Relaxed structures from a DFT study of the N vacancy at the threading mixed (a+c) dislocation in GaN (P63mc)

They can include metastable forms and reference structures, such as a clean host or a free molecule. Learned potentials proposed many of the starting structures, and made any amorphous part.

The defect in the dipole's cell (Ga336N335, charge -1), relaxed in r2SCAN:
671
Lattice="19.2073 -19.3712 2.4399 18.9034 19.3712 -3.2153 0 0 10.3674" pbc="T T T"
N 21.72 9.221 -1.774
N 16.99 11.969 -1.84
N 23.347 12.005 -1.794
N 15.552 14.802 -1.774
N 20.188 11.982 -1.748
N 18.756 14.761 -1.645
N 21.933 14.767 -1.632
Ga 28.038 7.478 -1.528
Ga 13.71 10.111 -1.504
Ga 15.309 7.266 -1.359
Ga 26.452 10.182 -1.381
N 20.62 17.538 -1.429
N 17.441 17.56 -1.443
Ga 15.382 12.915 -1.272
Ga 26.612 4.747 -1.156
Ga 24.91 7.445 -1.213
Ga 16.912 10.098 -1.25
Ga 23.302 10.17 -1.181
Ga 24.943 12.928 -1.188
Ga 18.554 7.341 -1.128
Ga 21.757 7.396 -1.085
Ga 20.122 10.132 -1.139
Ga 18.592 12.892 -1.111
Ga 21.782 12.913 -1.084
Ga 17.178 15.68 -0.984
Ga 20.339 4.613 -0.909
Ga 23.502 4.669 -0.948
Ga 20.368 15.672 -0.931
Ga 28.609 2.135 -0.834
Ga 35.293 0.948 -0.657
Ga 32.101 1.182 -0.664
Ga 25.439 1.966 -0.71
Ga 19.062 18.442 -0.716
Ga 19.149 1.819 -0.617
Ga 22.305 1.874 -0.637
N 32.592 4.828 -0.427
Ga 21.085 -0.924 -0.292
Ga 24.263 -0.866 -0.333
N 7.063 4.638 -0.272
Ga 34.141 3.75 -0.153
Ga 12.854 0.539 -0.125
N 10.339 4.568 -0.105
Ga 9.877 0.841 0.03
Ga 3.549 0.919 0.05
Ga 6.72 0.914 0.04
N 8.855 7.388 -0.04
Ga 26.322 -3.596 0.056
N 10.529 10.182 0.148
N 29.523 4.848 0.224
N 12.119 7.305 0.246
N 31.583 -4.527 0.323
Ga 16.811 -3.796 0.32
Ga 5.429 3.694 0.267
Ga 8.642 3.662 0.337
Ga 28.094 -6.327 0.416
N 13.714 4.396 0.414
N 27.972 7.501 0.412
Ga 7.203 6.465 0.469
N 13.738 10.14 0.467
Ga 29.886 -3.626 0.573
Ga 11.919 3.572 0.559
Ga 31.183 4.18 0.599
N 15.339 7.26 0.613
N 26.405 10.202 0.563
N 12.219 -4.758 0.725
Ga 10.424 6.403 0.659
N 24.889 7.435 0.732
N 16.928 10.108 0.715
N 15.389 12.942 0.693
Ga 15.412 -6.578 0.832
N 26.584 4.712 0.787
N 18.573 7.323 0.835
N 20.121 10.136 0.818
N 23.28 10.178 0.769
N 18.582 12.912 0.849
N 24.897 12.958 0.761
N 10.654 -7.419 0.875
Ga 31.366 -6.413 0.854
N 30.331 -1.518 0.928
N 17.142 4.491 0.943
Ga 29.598 6.648 0.857
N 21.761 7.381 0.868
Ga 12.089 9.182 0.908
N 21.755 12.934 0.869
N 33.474 -1.711 0.973
N 20.37 4.58 1.05
N 23.522 4.634 1.002
Ga 13.676 6.273 1.038
Ga 28.018 9.301 1.047
N 17.136 15.714 0.977
N 20.326 15.705 1.025
N 28.706 2.028 1.13
Ga 13.718 12.014 1.137
N 7.557 -7.37 1.228
Ga 13.862 -4.037 1.183
N 25.516 1.889 1.246
Ga 15.291 9.149 1.219
N 19.019 18.486 1.24
Ga 12.29 -6.568 1.329
N 9.232 -4.655 1.262
Ga 33.185 -3.609 1.292
N 35.313 0.997 1.302
N 32.089 1.177 1.289
N 19.182 1.773 1.342
N 22.347 1.837 1.32
Ga 26.498 6.556 1.294
Ga 24.88 9.266 1.333
N 16.022 1.623 1.364
Ga 28.175 3.86 1.366
Ga 16.959 6.385 1.42
Ga 18.519 9.191 1.419
Ga 16.948 11.967 1.38
Ga 23.344 12.003 1.44
Ga 15.456 14.777 1.441
Ga 10.7 -9.221 1.486
N 6.164 -4.597 1.493
N 27.444 -0.853 1.52
Ga 23.37 6.491 1.512
Ga 21.72 9.231 1.457
Ga 20.165 11.977 1.48
N 11.2 -1.979 1.562
N 24.277 -0.918 1.621
Ga 15.607 3.5 1.6
Ga 20.193 6.448 1.553
Ga 18.707 14.741 1.578
Ga 21.904 14.752 1.598
N 8.051 -1.843 1.681
N 14.767 -1.377 1.706
N 17.921 -1.065 1.728
N 21.106 -0.967 1.665
Ga 35.1 -0.893 1.724
Ga 31.936 -0.766 1.729
Ga 25.131 3.748 1.663
Ga 9.171 -6.491 1.773
Ga 10.839 -3.817 1.846
N 4.887 -1.825 1.759
N 12.837 0.567 1.806
Ga 18.816 3.646 1.751
Ga 21.999 3.702 1.763
N 34.093 3.792 1.782
Ga 17.398 17.524 1.779
Ga 20.584 17.513 1.797
Ga 27.195 1.043 1.941
N 19.897 -3.751 2.028
N 23.065 -3.708 1.957
N 26.303 -3.671 2.02
N 3.574 0.945 2.005
N 6.742 0.942 1.995
N 9.888 0.881 1.982
Ga 23.985 0.959 2.03
N 23.051 -14.726 2.126
Ga 7.77 -3.701 2.131
Ga 17.679 0.824 2.112
Ga 20.818 0.91 2.078
Ga 30.462 1.907 2.087
Ga 33.777 1.917 2.076
N 19.879 -14.727 2.184
N 21.639 -6.485 2.202
N 24.837 -6.451 2.201
N 5.451 3.72 2.225
N 21.622 -11.98 2.274
N 24.82 -11.969 2.266
N 23.274 -9.219 2.278
N 16.788 -3.883 2.258
Ga 4.633 -3.685 2.255
Ga 29.012 -1.811 2.331
Ga 14.66 0.575 2.256
N 8.667 3.697 2.299
N 16.757 -14.673 2.366
N 18.466 -11.975 2.424
N 20.097 -9.247 2.363
N 26.489 -9.204 2.351
N 18.489 -6.536 2.376
N 28.071 -6.443 2.378
Ga 19.573 -1.884 2.444
Ga 22.742 -1.835 2.383
Ga 25.914 -1.778 2.351
Ga 12.878 -1.391 2.405
Ga 9.701 -1.001 2.384
N 31.035 3.788 2.429
N 7.223 6.487 2.43
Ga 19.579 -18.459 2.516
N 29.62 -3.757 2.457
Ga 16.403 -2.036 2.536
Ga 3.333 -0.922 2.489
Ga 6.512 -0.927 2.45
N 11.939 3.589 2.512
N 16.947 -9.25 2.613
N 10.456 6.427 2.626
Ga 21.458 -15.688 2.721
N 15.344 -11.919 2.73
Ga 21.516 -4.618 2.7
Ga 24.704 -4.57 2.688
Ga 11.558 1.698 2.713
Ga 2.02 1.842 2.729
Ga 8.375 1.818 2.726
Ga 5.196 1.851 2.712
Ga 18.316 -15.691 2.822
N 15.354 -6.557 2.77
N 31.37 -6.369 2.812
Ga 32.677 4.663 2.835
N 29.544 6.561 2.794
Ga 20.055 -12.925 2.937
Ga 23.216 -12.909 2.859
Ga 21.702 -10.152 2.945
Ga 24.877 -10.127 2.932
Ga 23.254 -7.363 2.863
Ga 26.451 -7.341 2.942
Ga 18.407 -4.68 2.863
Ga 27.947 -4.577 2.897
N 12.117 9.189 2.88
N 13.796 -9.229 3.001
Ga 20.102 -7.408 2.957
N 13.741 -3.781 3.006
Ga 7.086 4.613 2.95
N 13.736 6.293 3.014
N 27.975 9.264 2.987
Ga 18.556 -10.167 3.114
Ga 28.086 -10.125 3.072
Ga 10.349 4.527 3.108
N 13.727 12.051 3.107
Ga 16.93 -12.899 3.16
N 12.208 -11.875 3.18
Ga 16.982 -7.435 3.234
Ga 29.693 -7.308 3.217
N 33.11 -3.576 3.244
N 26.447 6.509 3.237
Ga 8.847 7.377 3.178
N 15.318 9.159 3.189
N 12.224 -6.519 3.269
Ga 15.332 -4.718 3.33
N 28.087 3.764 3.307
N 24.855 9.248 3.279
N 16.967 11.986 3.345
Ga 15.424 -10.131 3.435
N 10.642 -9.191 3.428
Ga 31.335 -4.471 3.443
N 16.987 6.37 3.386
N 18.535 9.19 3.38
N 21.717 9.222 3.41
Ga 10.494 10.189 3.362
N 20.179 11.987 3.437
N 23.343 12.005 3.39
N 15.47 14.832 3.409
N 15.55 3.509 3.541
Ga 29.666 4.786 3.494
N 20.186 6.427 3.51
N 23.339 6.461 3.461
Ga 12.08 7.288 3.457
N 18.729 14.768 3.538
Ga 13.845 -12.769 3.569
N 25.062 3.702 3.606
N 21.923 14.769 3.552
Ga 13.851 -7.433 3.665
N 9.11 -6.453 3.716
N 35.063 -0.838 3.679
N 31.987 -0.63 3.689
N 18.776 3.615 3.708
N 21.948 3.659 3.716
Ga 13.768 4.414 3.656
Ga 28.037 7.474 3.658
Ga 13.687 10.146 3.672
N 17.425 17.567 3.739
N 10.743 -3.737 3.782
Ga 15.301 7.278 3.823
Ga 26.452 10.18 3.803
N 20.613 17.539 3.754
Ga 12.273 -10.086 3.853
N 27.06 1 3.89
N 30.267 1.384 3.909
Ga 16.901 10.109 3.932
Ga 15.349 12.937 3.908
Ga 12.362 -4.717 3.971
N 20.755 0.858 4.031
N 23.898 0.905 3.983
N 33.801 2.054 4.026
Ga 26.605 4.74 4.032
Ga 24.909 7.442 3.971
Ga 20.118 10.135 4.044
Ga 23.301 10.17 4.002
Ga 24.941 12.927 3.996
Ga 10.717 -7.4 4.12
N 7.703 -3.654 4.077
N 17.626 0.782 4.062
Ga 18.55 7.345 4.055
Ga 21.755 7.396 4.098
Ga 18.579 12.897 4.073
Ga 21.777 12.913 4.099
N 4.58 -3.646 4.206
Ga 33.4 -1.768 4.167
N 28.898 -1.726 4.249
N 14.622 0.545 4.189
Ga 17.09 4.546 4.155
Ga 23.5 4.664 4.234
Ga 17.143 15.69 4.192
N 22.666 -1.89 4.337
N 25.815 -1.835 4.307
N 12.825 -1.327 4.341
N 9.641 -0.953 4.343
Ga 20.335 4.614 4.274
Ga 20.356 15.673 4.251
N 19.512 -1.942 4.399
N 3.282 -0.881 4.444
N 6.454 -0.882 4.407
Ga 28.557 2.105 4.359
N 19.602 -18.426 4.473
Ga 7.579 -7.369 4.47
Ga 9.259 -4.68 4.506
N 16.396 -2.116 4.487
Ga 35.307 0.947 4.53
Ga 32.187 1.197 4.523
Ga 22.295 1.873 4.545
Ga 25.437 1.938 4.455
Ga 19.056 18.445 4.467
N 24.65 -4.611 4.646
Ga 30.257 -0.502 4.591
Ga 15.992 1.713 4.585
Ga 19.143 1.821 4.566
N 21.473 -15.664 4.675
N 21.455 -4.663 4.652
Ga 6.154 -4.612 4.729
N 11.495 1.774 4.671
N 1.975 1.885 4.683
N 5.152 1.891 4.668
N 8.334 1.864 4.683
N 18.315 -15.659 4.772
N 23.224 -12.891 4.815
N 23.231 -7.382 4.819
N 18.325 -4.743 4.808
N 27.899 -4.552 4.842
Ga 11.149 -2.066 4.795
Ga 24.211 -0.878 4.85
Ga 27.312 -0.761 4.798
N 32.544 4.767 4.765
N 20.045 -12.909 4.887
N 21.686 -10.151 4.897
N 24.883 -10.119 4.892
N 20.054 -7.433 4.906
N 26.458 -7.338 4.91
Ga 8.02 -1.877 4.908
Ga 14.739 -1.286 4.943
Ga 21.062 -0.925 4.892
N 7.064 4.642 4.913
N 28.108 -10.115 5.039
Ga 4.856 -1.848 4.988
Ga 17.89 -0.998 4.95
Ga 34.14 3.749 5.04
N 16.89 -12.891 5.103
N 18.516 -10.173 5.06
Ga 12.852 0.54 5.059
N 10.337 4.572 5.079
N 8.856 7.4 5.146
Ga 18.054 -17.527 5.226
N 16.909 -7.473 5.178
N 29.712 -7.292 5.191
Ga 23.019 -3.674 5.184
Ga 26.211 -3.621 5.239
Ga 9.876 0.842 5.214
Ga 3.55 0.919 5.234
Ga 6.72 0.915 5.224
N 15.212 -4.81 5.269
Ga 19.873 -3.711 5.261
N 10.532 10.214 5.335
Ga 19.928 -14.766 5.418
Ga 23.088 -14.753 5.356
N 15.359 -10.167 5.378
Ga 21.633 -6.461 5.434
Ga 24.813 -6.423 5.427
N 31.287 -4.39 5.406
N 29.55 4.826 5.423
N 12.116 7.314 5.43
N 13.753 -12.864 5.509
Ga 21.652 -11.993 5.506
Ga 24.834 -11.976 5.493
Ga 23.28 -9.212 5.507
Ga 16.804 -3.798 5.505
Ga 29.452 -3.515 5.479
Ga 5.429 3.696 5.451
Ga 8.641 3.664 5.521
Ga 16.817 -14.747 5.598
Ga 20.12 -9.244 5.6
Ga 26.479 -9.187 5.578
N 13.775 -7.474 5.605
Ga 18.505 -6.511 5.618
Ga 28.029 -6.369 5.621
N 13.708 4.4 5.595
N 27.979 7.493 5.595
N 13.738 10.147 5.643
Ga 18.511 -12.003 5.661
Ga 11.917 3.575 5.742
Ga 7.206 6.471 5.653
N 26.408 10.199 5.746
N 12.21 -10.127 5.792
Ga 10.424 6.408 5.843
N 15.337 7.262 5.794
Ga 16.988 -9.27 5.856
N 12.216 -4.76 5.909
Ga 31.169 4.045 5.859
N 24.887 7.439 5.915
N 16.928 10.109 5.897
N 15.399 12.95 5.876
N 24.899 12.957 5.944
Ga 15.395 -11.982 5.977
Ga 15.408 -6.581 6.016
Ga 31.287 -6.295 5.985
N 26.579 4.724 5.97
Ga 29.608 6.631 6.042
N 18.57 7.324 6.018
N 20.12 10.137 6.001
N 23.28 10.179 5.952
N 18.586 12.915 6.032
N 10.653 -7.423 6.059
N 33.427 -1.673 6.137
N 17.139 4.491 6.125
N 21.758 7.385 6.051
Ga 12.088 9.192 6.091
N 21.757 12.935 6.052
Ga 13.852 -9.262 6.245
N 20.364 4.582 6.233
N 23.509 4.645 6.183
Ga 13.674 6.275 6.221
Ga 28.022 9.296 6.23
N 17.163 15.723 6.153
N 20.335 15.707 6.207
N 28.618 2.058 6.293
Ga 13.738 12.006 6.312
Ga 12.277 -11.921 6.422
N 7.556 -7.372 6.412
N 9.23 -4.656 6.446
Ga 13.859 -4.039 6.369
Ga 33.07 -3.564 6.439
N 25.461 1.922 6.411
Ga 15.293 9.148 6.401
N 19.022 18.489 6.422
Ga 12.288 -6.571 6.513
N 30.256 -0.443 6.499
N 35.324 1.019 6.493
N 32.218 1.352 6.452
N 16.019 1.623 6.548
N 19.173 1.774 6.525
N 22.327 1.843 6.502
Ga 26.497 6.563 6.478
Ga 24.88 9.268 6.517
Ga 28.178 3.88 6.553
Ga 16.958 6.385 6.603
Ga 18.52 9.191 6.603
Ga 21.719 9.233 6.64
Ga 16.956 11.964 6.562
Ga 23.345 12.003 6.624
Ga 15.512 14.781 6.625
Ga 10.7 -9.225 6.671
N 6.16 -4.597 6.677
N 11.198 -1.98 6.746
N 27.286 -0.742 6.735
Ga 20.191 6.45 6.737
Ga 23.366 6.498 6.695
Ga 20.167 11.977 6.663
N 21.086 -0.965 6.85
N 24.229 -0.903 6.806
Ga 15.609 3.5 6.787
Ga 25.117 3.77 6.842
Ga 18.723 14.743 6.761
Ga 21.91 14.753 6.781
N 4.884 -1.826 6.943
N 8.049 -1.844 6.865
N 14.763 -1.379 6.889
N 17.912 -1.066 6.913
Ga 35.094 -0.875 6.904
Ga 18.813 3.647 6.934
Ga 21.992 3.706 6.947
Ga 9.17 -6.493 6.957
Ga 10.837 -3.818 7.03
Ga 32.067 -0.594 6.993
N 12.835 0.566 6.99
N 34.126 3.853 6.977
Ga 17.405 17.529 6.964
Ga 20.587 17.515 6.981
N 23.04 -3.705 7.142
Ga 27.107 1.127 7.133
Ga 30.337 1.5 7.137
N 18.015 -17.471 7.18
N 19.886 -3.753 7.212
N 26.228 -3.634 7.195
N 3.576 0.944 7.189
N 6.742 0.942 7.178
N 9.887 0.881 7.165
Ga 23.958 0.97 7.214
N 23.052 -14.723 7.311
Ga 7.768 -3.702 7.314
Ga 17.675 0.823 7.297
Ga 20.806 0.912 7.263
Ga 33.818 1.998 7.297
N 19.878 -14.727 7.368
N 21.636 -6.486 7.387
N 24.835 -6.44 7.387
N 16.782 -3.886 7.443
Ga 4.628 -3.685 7.438
N 29.359 -3.297 7.38
Ga 14.658 0.574 7.44
N 5.453 3.721 7.409
N 16.749 -14.678 7.543
N 21.622 -11.979 7.458
N 24.824 -11.958 7.453
N 20.095 -9.25 7.547
N 23.275 -9.216 7.462
N 26.5 -9.17 7.542
Ga 25.863 -1.761 7.54
Ga 28.947 -1.449 7.456
N 8.667 3.697 7.483
N 18.462 -11.978 7.607
N 18.484 -6.541 7.561
N 28.093 -6.33 7.59
Ga 19.563 -1.886 7.629
Ga 22.72 -1.833 7.569
Ga 12.876 -1.392 7.589
Ga 9.699 -1.001 7.567
Ga 6.51 -0.927 7.634
N 7.226 6.49 7.613
Ga 19.583 -18.46 7.7
Ga 16.398 -2.037 7.721
Ga 3.33 -0.922 7.672
N 11.939 3.588 7.696
N 31.052 3.786 7.689
N 16.941 -9.259 7.798
N 10.457 6.426 7.809
Ga 21.458 -15.687 7.905
N 15.328 -11.941 7.916
Ga 21.506 -4.619 7.885
Ga 24.687 -4.56 7.878
Ga 11.557 1.697 7.897
Ga 2.023 1.844 7.912
Ga 8.375 1.817 7.91
Ga 5.197 1.851 7.896
Ga 18.313 -15.69 8.004
Ga 23.219 -12.904 8.043
Ga 23.258 -7.36 8.047
N 15.351 -6.561 7.954
N 31.386 -6.312 7.974
Ga 18.401 -4.684 8.047
Ga 32.668 4.7 8.007
N 29.545 6.579 7.977
Ga 20.055 -12.924 8.12
Ga 21.703 -10.151 8.129
Ga 24.886 -10.111 8.117
Ga 20.101 -7.411 8.141
Ga 26.474 -7.29 8.127
Ga 27.98 -4.403 8.058
Ga 7.087 4.614 8.134
N 12.127 9.181 8.063
N 13.794 -9.234 8.184
N 13.739 -3.784 8.191
N 13.74 6.287 8.198
N 27.975 9.27 8.17
Ga 16.926 -12.902 8.343
Ga 18.554 -10.17 8.298
Ga 28.092 -10.107 8.256
Ga 10.349 4.525 8.292
N 13.784 11.994 8.283
N 12.205 -11.882 8.359
Ga 16.979 -7.441 8.418
Ga 29.707 -7.263 8.396
N 33.185 -3.545 8.415
N 26.448 6.517 8.421
Ga 8.849 7.379 8.361
N 15.335 9.139 8.372
N 12.224 -6.522 8.453
Ga 15.329 -4.722 8.515
N 28.091 3.783 8.491
N 24.856 9.25 8.463
Ga 10.503 10.182 8.544
Ga 15.416 -10.145 8.618
N 10.643 -9.194 8.612
Ga 29.683 4.787 8.644
N 16.993 6.362 8.569
N 23.339 6.465 8.645
Ga 12.083 7.281 8.64
N 18.543 9.183 8.563
Ga 13.822 -12.81 8.747
N 15.554 3.505 8.728
N 20.189 6.424 8.693
Ga 13.85 -7.438 8.849
Ga 31.556 -4.519 8.752
N 25.062 3.717 8.788
Ga 13.772 4.41 8.841
N 9.111 -6.455 8.899
N 35.067 -0.832 8.859
N 32.002 -0.636 8.913
N 18.781 3.612 8.893
N 21.952 3.661 8.901
Ga 12.273 -10.094 9.038
N 10.743 -3.738 8.965
N 27.066 1.086 9.091
N 30.256 1.339 9.075
Ga 12.361 -4.72 9.155
N 17.633 0.781 9.246
N 20.765 0.859 9.217
N 23.916 0.916 9.171
Ga 10.717 -7.403 9.304
N 7.704 -3.655 9.26
N 33.763 2.049 9.254
Ga 17.096 4.542 9.341
N 4.583 -3.646 9.389
Ga 33.42 -1.763 9.386
N 14.625 0.544 9.373
N 22.71 -1.879 9.527
N 25.917 -1.799 9.501
N 12.828 -1.328 9.526
N 9.643 -0.954 9.527
N 19.53 -1.939 9.585
N 3.284 -0.881 9.627
N 6.455 -0.883 9.59
Ga 30.109 -0.657 9.577
N 19.607 -18.424 9.656
Ga 7.581 -7.371 9.653
Ga 9.26 -4.681 9.689
N 16.404 -2.114 9.672
N 21.481 -4.652 9.839
N 24.718 -4.579 9.843
Ga 15.996 1.71 9.77
N 21.479 -15.661 9.858
Ga 6.156 -4.613 9.912
Ga 27.418 -0.685 9.906
N 11.496 1.773 9.855
N 1.972 1.884 9.867
N 5.152 1.889 9.851
N 8.335 1.862 9.867
N 18.325 -15.65 9.955
N 23.23 -12.886 9.998
N 23.253 -7.366 10.003
N 18.337 -4.737 9.992
Ga 11.15 -2.066 9.978
N 20.052 -12.903 10.071
N 21.695 -10.143 10.081
N 24.897 -10.104 10.075
N 20.066 -7.424 10.089
N 26.501 -7.296 10.091
N 28.121 -4.405 10.054
Ga 8.022 -1.878 10.092
Ga 14.744 -1.285 10.127
Ga 17.901 -0.998 10.134
N 18.526 -10.163 10.243
N 28.116 -10.11 10.221
Ga 4.858 -1.848 10.171
N 16.906 -12.868 10.286
Ga 18.065 -17.518 10.41
N 16.916 -7.466 10.36
N 29.762 -7.291 10.37
Ga 19.888 -3.708 10.444
Ga 23.055 -3.667 10.368
Ga 23.092 -14.75 10.539
N 15.218 -4.807 10.453
Ga 19.937 -14.76 10.601
N 15.367 -10.152 10.559
Ga 21.647 -6.454 10.617
Ga 24.84 -6.404 10.611
N 13.764 -12.828 10.685
Ga 21.659 -11.987 10.69
Ga 24.839 -11.967 10.675
Ga 23.29 -9.202 10.691
Ga 16.843 -14.717 10.789
Ga 18.523 -11.99 10.846
Ga 20.129 -9.236 10.783
Ga 26.495 -9.167 10.757
N 13.778 -7.468 10.788
Ga 18.513 -6.506 10.8
N 12.212 -10.118 10.977
Ga 16.995 -9.262 11.038
Ga 15.404 -11.966 11.154
Ga 13.855 -9.257 11.427
Ga 12.28 -11.913 11.603
N 18.007 -17.469 12.366
